Relaxed structures: Ba0.5Ca0.5Zr0.75Ge0.25O3/BiAl0.25Sc0.75O3 on AgNbO3(001)

Each layer is strained to the substrate's lattice, and an alloy is one ordered cell. In a superlattice, the layers' middles were held while the interfaces relaxed.

Bulk Ba0.5Ca0.5Zr0.75Ge0.25O3, strained in its (001) plane, started from a⁻a⁻c⁻ tilts (Ba0.5Ca0.5Zr0.75Ge0.25O3), relaxed in r2SCAN:
{"group": "P-1", "cell": {"a": 5.555, "b": 5.555, "c": 8.318, "alpha": 90.19, "beta": 90.21, "gamma": 90.0}, "sites": [["Ba", "2i", 0.0091, 0.5083, 0.2587], ["Ca", "2i", 0.4897, 0.9886, 0.7288], ["Ge", "1h", 0.5, 0.5, 0.5], ["O", "2i", 0.0585, 0.9754, 0.7479], ["O", "2i", 0.1889, 0.3117, 0.0012], ["O", "2i", 0.2578, 0.2661, 0.4999], ["O", "2i", 0.2815, 0.7574, 0.4681], ["O", "2i", 0.3147, 0.8142, 0.0515], ["O", "2i", 0.4754, 0.552, 0.7383], ["Zr", "1a", 0, 0, 0], ["Zr", "1b", 0, 0, 0.5], ["Zr", "1e", 0.5, 0.5, 0]]}

A superlattice of the two layers (3 Al, 5 Ba, 13 Bi, 6 Ca, 3 Ge, 72 O, 10 Sc and 8 Zr atoms), relaxed in r2SCAN:
120
Lattice="5.555 0 0 0 5.555 0 -0.0721 0.044 48.9238" pbc="T T T"
O 3.793 1.001 0.097
Sc 2.87 2.805 0.142
Zr 5.535 5.544 0.055
O 4.619 3.772 0.56
O 0.157 0.324 2.124
O 2.445 2.692 2.249
Ba 2.79 5.506 2.165
Ca 0.051 2.712 2.385
O 4.169 4.026 3.932
O 4.045 1.45 4.145
Zr 5.523 0.014 4.191
Ge 2.743 2.799 4.172
O 1.435 4.142 4.214
O 1.307 1.585 4.46
Ca 5.466 2.865 6.097
Ba 2.704 0.077 6.174
O 3.047 2.929 6.152
O 5.379 5.259 6.24
O 1.007 1.776 7.888
Zr 5.528 0.029 8.317
O 3.797 1.079 8.307
Zr 2.751 2.807 8.317
O 1.705 4.535 8.327
O 4.495 3.838 8.745
O 0.103 0.362 10.413
O 2.455 2.678 10.494
Ba 2.79 5.541 10.469
Ca 0.029 2.757 10.574
O 4.167 4.036 12.21
Zr 5.515 0.044 12.475
O 4.038 1.477 12.476
Ge 2.737 2.821 12.475
O 1.437 4.166 12.475
O 1.308 1.607 12.741
Ca 5.446 2.886 14.377
Ba 2.685 0.102 14.482
O 3.02 2.965 14.457
O 5.372 5.281 14.537
O 0.978 1.82 16.214
Zr 2.716 2.854 16.638
Zr 5.505 0.07 16.668
O 3.776 1.135 16.659
O 1.684 4.586 16.654
O 4.459 3.887 17.075
Ba 2.782 0.033 18.837
O 0.104 0.398 18.777
Ca -0.024 2.799 18.904
O 2.387 2.778 18.866
O 4.241 4.064 20.494
O 3.977 1.495 20.808
Ge 2.746 2.882 20.81
Zr 5.518 0.147 20.883
O 1.543 4.35 21.001
O 1.271 1.738 21.138
O 3.099 3.153 22.726
Ca 5.502 2.98 22.855
O 5.127 5.38 22.925
Bi 2.804 5.411 22.977
O 0.951 1.631 24.488
O 1.544 4.506 24.522
Al -0.019 0.025 24.823
Sc 2.647 2.697 24.767
O 3.865 1.03 25.008
O 4.454 3.961 25.137
O 0.446 0.13 26.722
Bi 5.44 2.642 26.684
O 2.134 2.966 26.791
Bi 2.717 5.313 26.799
O 4.419 3.88 28.349
O 3.714 1.064 28.435
Sc 5.462 0.051 28.834
Sc 2.71 2.796 28.85
O 1.681 4.559 29.218
O 0.981 1.746 29.319
Bi 2.645 0.238 30.868
O 3.276 2.701 30.881
Bi -0.029 3.036 30.95
O 4.928 5.467 30.967
O 0.959 1.657 32.527
O 1.506 4.542 32.487
Al 5.482 0.067 32.891
Sc 2.705 2.844 32.891
O 3.903 1.146 33.295
O 4.45 4.032 33.256
O 0.477 0.204 34.788
Bi 5.445 2.623 34.827
O 2.135 2.97 34.878
Bi 2.761 5.43 34.862
O 3.739 1.104 36.479
O 4.436 3.902 36.465
Sc 5.482 0.061 36.9
Sc 2.705 2.838 36.9
O 0.974 1.775 37.334
O 1.67 4.573 37.32
Bi 2.649 0.247 38.937
O 3.275 2.707 38.921
Bi -0.036 3.054 38.972
O 4.933 5.473 39.011
O 0.962 1.643 40.531
O 1.504 4.523 40.486
Al 5.487 0.051 40.888
Sc 2.706 2.832 40.899
O 3.911 1.132 41.297
O 4.455 4.016 41.256
O 0.483 0.184 42.767
Bi 5.452 2.605 42.803
O 2.144 2.941 42.876
Bi 2.781 5.419 42.869
O 4.433 3.891 44.419
O 3.754 1.098 44.464
Sc -0.041 5.578 44.833
Sc 2.724 2.849 44.897
O 0.979 1.752 45.334
O 1.645 4.527 45.297
O 3.335 2.692 46.923
Bi 0.023 3.004 46.908
O 4.936 5.413 46.908
Bi 2.71 0.344 46.962
O 1.07 1.708 48.524
O 1.681 4.521 48.603
